Relaxed surfaces of Li4MgSb2 (R-3m)

Miller indices refer to the conventional cell with roughly a = 4.7 Å, c = 22.8 Å. A slab's termination, or an adsorbate's site, needn't be the most stable one. Unless it was free, the lattice is the bulk crystal's, which may come from another functional.

A (0001) slab (4 Li, 1 Mg and 2 Sb atoms), relaxed in RPBE:
7
Lattice="4.6969 0 0 -2.3484 4.0676 0 0 0 20.3949" pbc="T T F"
Li 0 0 7.301
Sb 2.348 1.356 8.34
Li 0 2.712 9.023
Mg 0 0 10.197
Li 2.348 1.356 11.372
Sb 0 2.712 12.055
Li 0 0 13.094

A (0001) slab with N added as an adsorbate (12 Li, 3 Mg, 1 N and 6 Sb atoms, net moment 1 μB), relaxed in RPBE with the first 12 atoms held:
22
Lattice="0 8.1352 0 -7.0453 4.0676 0 0 0 20.3949" pbc="T T F"
Li 0 0 6.051
Li -2.348 4.068 6.051
Li -4.697 8.135 6.051
Sb -2.348 1.356 7.09
Sb -4.697 5.423 7.09
Sb 0 5.423 7.09
Li -4.697 2.712 7.773
Li 0 2.712 7.773
Li -2.348 6.779 7.773
Mg 0 0 8.947
Mg -2.348 4.068 8.947
Mg -4.697 8.135 8.947
Li -4.592 5.429 10.098
Li -7.006 9.367 10.094
Li -2.26 9.434 10.488
Sb -4.679 10.811 10.679
Sb -2.218 6.644 10.775
Sb -6.877 6.715 10.771
Li -0.048 8.157 11.887
N -3.373 1.972 12.105
Li -2.215 3.536 12.132
Li -4.129 8.306 12.136

A (0001) slab with N added as an adsorbate (12 Li, 3 Mg, 1 N and 6 Sb atoms), relaxed in RPBE with the first 12 atoms held:
22
Lattice="0 8.1352 0 -7.0453 4.0676 0 0 0 20.3949" pbc="T T F"
Li 0 0 6.051
Li -2.348 4.068 6.051
Li -4.697 8.135 6.051
Sb -2.348 1.356 7.09
Sb -4.697 5.423 7.09
Sb 0 5.423 7.09
Li -4.697 2.712 7.773
Li 0 2.712 7.773
Li -2.348 6.779 7.773
Mg 0 0 8.947
Mg -2.348 4.068 8.947
Mg -4.697 8.135 8.947
Li -2.417 9.451 10.026
Li -4.629 5.385 10.05
Li 0 5.501 10.051
Sb -0.007 2.707 10.465
Sb -2.352 6.786 10.829
Sb -4.693 10.841 10.829
Li -0.076 0.7 12.37
Li -1.778 3.645 12.373
Li -5.373 7.74 12.425
N -0.044 2.683 12.531

A (0001) slab (12 Li, 3 Mg and 6 Sb atoms), relaxed in RPBE with the first 12 atoms held:
21
Lattice="0 8.1352 0 -7.0453 4.0676 0 0 0 20.3949" pbc="T T F"
Li 0 0 6.051
Li -2.348 4.068 6.051
Li -4.697 8.135 6.051
Sb -2.348 1.356 7.09
Sb -4.697 5.423 7.09
Sb 0 5.423 7.09
Li -4.697 2.712 7.773
Li 0 2.712 7.773
Li -2.348 6.779 7.773
Mg 0 0 8.947
Mg -2.348 4.068 8.947
Mg -4.697 8.135 8.947
Li -2.349 1.356 10.109
Li -4.698 5.424 10.112
Li -0.001 5.424 10.112
Sb -4.696 2.712 10.806
Sb 0 2.712 10.806
Sb -2.348 6.78 10.805
Li 0 0 11.841
Li -2.347 4.065 11.842
Li -4.692 8.136 11.842

A (0001) slab (8 Li, 2 Mg and 4 Sb atoms), relaxed in r2SCAN:
14
Lattice="4.6143 0 0 -2.3071 3.9961 0 0 0 27.8783" pbc="T T F"
Li 0 0 7.268
Sb 2.307 1.332 8.339
Li 0 2.664 8.932
Mg 0 0 10.165
Li 2.307 1.332 11.311
Sb 0 2.664 11.89
Li 0 0 13.148
Li 0 2.664 14.73
Sb 0 0 15.988
Li 2.307 1.332 16.567
Mg 0 2.664 17.713
Li 0 0 18.946
Sb 2.307 1.332 19.54
Li 0 2.664 20.61

A (01-12) slab (32 Li, 8 Mg and 16 Sb atoms), relaxed in r2SCAN with the first 26 atoms held:
56
Lattice="8.0245 0 0 0 9.2285 0 0 0 29.3977" pbc="T T F"
Li 5.128 0 11.789
Li 5.128 4.614 11.789
Li 1.498 2.307 11.924
Li 1.498 6.921 11.924
Sb 7.896 0 12.763
Sb 7.896 4.614 12.763
Sb 4.173 2.307 12.865
Sb 4.173 6.921 12.865
Li 2.547 0 13.705
Li 2.547 4.614 13.705
Li 6.941 2.307 13.839
Li 6.941 6.921 13.839
Mg 5.371 0 14.699
Mg 5.371 4.614 14.699
Li 3.801 2.307 15.558
Li 3.801 6.921 15.558
Li 0.171 0 15.693
Li 0.171 4.614 15.693
Sb 6.57 2.307 16.533
Sb 6.57 6.921 16.533
Sb 2.846 0 16.634
Sb 2.846 4.614 16.634
Li 1.22 2.307 17.474
Li 1.22 6.921 17.474
Li 5.615 0 17.609
Li 5.615 4.614 17.609
Li 2.604 0 7.919
Li 6.685 2.341 8
Li 6.685 6.887 8
Li 2.732 4.614 8.401
Sb 5.246 0 9.036
Sb 1.312 2.261 9.052
Sb 5.478 4.614 9.082
Sb 1.312 6.967 9.052
Mg 7.944 0 9.693
Li 0.192 4.614 9.773
Li 3.942 2.431 9.913
Li 3.942 6.798 9.913
Li 2.672 0 10.571
Mg 6.692 2.467 10.931
Mg 6.692 6.762 10.931
Mg 4.05 2.148 18.467
Mg 4.05 7.081 18.467
Li 0.046 4.614 18.827
Li 6.801 2.184 19.485
Li 6.801 7.045 19.485
Li 2.526 0 19.625
Mg 2.798 4.614 19.705
Sb 5.265 0 20.316
Sb 1.406 2.353 20.346
Sb 1.406 6.876 20.346
Sb 5.497 4.614 20.362
Li 8.01 0 20.997
Li 4.057 2.273 21.398
Li 4.057 6.955 21.398
Li 0.114 4.614 21.479

A (01-15) slab (32 Li, 8 Mg and 16 Sb atoms), relaxed in r2SCAN with the first 22 atoms held:
56
Lattice="9.2285 0 0 2.3071 10.0823 0 0 0 26.3203" pbc="T T F"
Sb 4.614 4.377 11.011
Sb 9.229 4.377 11.011
Li 2.307 2.555 11.182
Li 6.921 2.555 11.182
Li 4.614 9.691 12.138
Li 9.229 9.691 12.138
Sb 2.307 7.868 12.309
Sb 6.921 7.868 12.309
Li 4.614 6.581 12.95
Li 9.229 6.581 12.95
Mg 2.307 4.803 13.16
Mg 6.921 4.803 13.16
Li 4.614 3.025 13.37
Li 9.229 3.025 13.37
Sb 2.307 1.737 14.011
Sb 6.921 1.737 14.011
Li 2.307 9.997 14.182
Li 6.921 9.997 14.182
Li 2.307 7.051 15.138
Li 6.921 7.051 15.138
Sb 4.614 5.229 15.309
Sb 9.229 5.229 15.309
Li 4.626 8.513 7.4
Li 9.238 8.509 7.415
Sb 2.332 6.842 7.732
Li 4.593 5.347 8.043
Sb 6.932 6.941 7.951
Li 9.271 5.421 8.053
Li 9.244 2.072 9.001
Sb 2.249 0.48 9.421
Sb 6.982 0.502 9.422
Li 4.604 1.984 9.443
Mg 2.304 8.959 9.462
Li 6.922 9.29 9.581
Li 6.924 5.07 9.852
Mg 4.939 7.334 10.119
Li 2.305 5.735 10.24
Mg 8.891 7.366 10.17
Li 9.242 0.93 11.454
Li 9.215 8.676 14.867
Li 6.923 3.87 16.081
Mg 9.566 2.24 16.151
Mg 4.29 2.272 16.201
Li 2.305 4.535 16.468
Li 2.306 0.316 16.739
Mg 6.925 0.647 16.858
Li 4.625 7.621 16.878
Sb 2.247 9.104 16.899
Sb 6.98 9.126 16.9
Li 9.213 7.533 17.319
Li 9.186 4.185 18.267
Li 4.636 4.258 18.277
Sb 2.296 2.665 18.369
Sb 6.896 2.764 18.589
Li 4.602 1.092 18.92
Li 9.219 1.097 18.905

A (11-20) slab (20 Li, 5 Mg and 10 Sb atoms), relaxed in r2SCAN:
35
Lattice="8.0245 0 0 -2.6533 7.5388 0 0 0 23.5485" pbc="T T F"
Li 0.033 3.116 6.828
Li 5.338 4.423 6.828
Sb 5.665 1.749 7.065
Sb -0.293 5.79 7.065
Li 3.01 0.952 7.32
Li 2.362 6.586 7.32
Mg 0 0 7.551
Mg -1.327 3.769 9.308
Sb 1.235 1.944 9.387
Li 3.948 2.745 9.446
Li 1.423 4.794 9.446
Sb 4.136 5.595 9.387
Li 6.236 0.764 9.515
Li -0.865 6.775 9.515
Mg 0 0 11.774
Li 2.84 1.065 11.774
Sb 5.525 1.909 11.774
Li 0.199 2.94 11.774
Li 5.173 4.599 11.774
Sb -0.154 5.63 11.774
Li 2.531 6.474 11.774
Li 6.236 0.764 14.033
Li -0.865 6.775 14.033
Li 3.948 2.745 14.102
Li 1.423 4.794 14.102
Sb 1.235 1.944 14.161
Mg -1.327 3.769 14.24
Sb 4.136 5.595 14.161
Mg 0 0 15.998
Li 3.01 0.952 16.229
Li 2.362 6.586 16.229
Sb 5.665 1.749 16.483
Sb -0.293 5.79 16.483
Li 0.033 3.116 16.721
Li 5.338 4.423 16.721

A (0001) slab (12 Li, 3 Mg and 6 Sb atoms), relaxed in r2SCAN with the first 9 atoms held:
21
Lattice="4.6143 0 0 -2.3071 3.9961 0 0 0 35.4477" pbc="T T F"
Li 0 0 13.149
Li 0 2.664 14.729
Sb 0 0 15.985
Li 2.307 1.332 16.528
Mg 0 2.664 17.724
Li 0 0 18.92
Sb 2.307 1.332 19.463
Li 0 2.664 20.718
Li 2.307 1.332 22.299
Li 0 0 7.268
Sb 2.307 1.332 8.339
Li 0 2.664 8.932
Mg 0 0 10.165
Li 2.307 1.332 11.311
Sb 0 2.664 11.89
Sb 0 2.664 23.557
Li 0 0 24.137
Mg 2.307 1.332 25.283
Li 0 2.664 26.516
Sb 0 0 27.109
Li 2.307 1.332 28.18

A (0001) slab with H added as an adsorbate (1 H, 12 Li, 3 Mg and 6 Sb atoms), relaxed in RPBE with the first 12 atoms held:
22
Lattice="0 8.1352 0 -7.0453 4.0676 0 0 0 20.3949" pbc="T T F"
Li 0 0 6.051
Li -2.348 4.068 6.051
Li -4.697 8.135 6.051
Sb -2.348 1.356 7.09
Sb -4.697 5.423 7.09
Sb 0 5.423 7.09
Li -4.697 2.712 7.773
Li 0 2.712 7.773
Li -2.348 6.779 7.773
Mg 0 0 8.947
Mg -2.348 4.068 8.947
Mg -4.697 8.135 8.947
Li -4.698 5.423 9.853
Li -0.001 5.423 10.185
Li -2.349 9.49 10.185
Sb -4.698 2.73 10.684
Sb -7.03 6.77 10.684
Sb -2.367 6.768 10.688
Li -6.121 4.601 12.325
Li -3.287 4.602 12.33
Li -4.703 7.055 12.33
H -4.706 5.418 13.169

A (0001) slab with H added as an adsorbate (1 H, 12 Li, 3 Mg and 6 Sb atoms, net moment 0.4 μB), relaxed in RPBE with the first 12 atoms held:
22
Lattice="0 8.1352 0 -7.0453 4.0676 0 0 0 20.3949" pbc="T T F"
Li 0 0 6.051
Li -2.348 4.068 6.051
Li -4.697 8.135 6.051
Sb -2.348 1.356 7.09
Sb -4.697 5.423 7.09
Sb 0 5.423 7.09
Li -4.697 2.712 7.773
Li 0 2.712 7.773
Li -2.348 6.779 7.773
Mg 0 0 8.947
Mg -2.348 4.068 8.947
Mg -4.697 8.135 8.947
Li -4.677 5.418 10.071
Li -2.367 9.485 10.072
Li 0 5.479 10.225
Sb -4.685 2.726 10.837
Sb -2.36 6.793 10.837
Sb 0 2.699 10.93
Li -2.466 4.155 11.855
Li 0 7.987 11.898
Li -4.579 8.225 11.856
H -7.036 5.92 12.504

A (0001) slab with H added as an adsorbate (1 H, 12 Li, 3 Mg and 6 Sb atoms, net moment 0.5 μB), relaxed in RPBE with the first 12 atoms held:
22
Lattice="0 8.1352 0 -7.0453 4.0676 0 0 0 20.3949" pbc="T T F"
Li 0 0 6.051
Li -2.348 4.068 6.051
Li -4.697 8.135 6.051
Sb -2.348 1.356 7.09
Sb -4.697 5.423 7.09
Sb 0 5.423 7.09
Li -4.697 2.712 7.773
Li 0 2.712 7.773
Li -2.348 6.779 7.773
Mg 0 0 8.947
Mg -2.348 4.068 8.947
Mg -4.697 8.135 8.947
Li -7.031 9.496 10.139
Li -2.348 9.475 10.141
Li -4.673 5.411 10.15
Sb -2.309 6.792 10.827
Sb -4.691 10.808 10.831
Sb -0.024 2.728 10.876
Li -2.429 4.118 11.885
H -5.718 6.041 11.942
Li -4.606 8.109 11.878
Li -6.985 12.136 11.875
